Relaxed crystal structures

Ag2HgSiTe4 (I-42m), relaxed in r2SCAN:
{"group": "I-42m", "cell": {"a": 6.32, "c": 12.657}, "sites": [["Ag", "4d", 0, 0.5, 0.25], ["Hg", "2a", 0, 0, 0], ["Si", "2b", 0, 0, 0.5], ["Te", "8i", 0.2263, 0.2263, 0.3783]]}
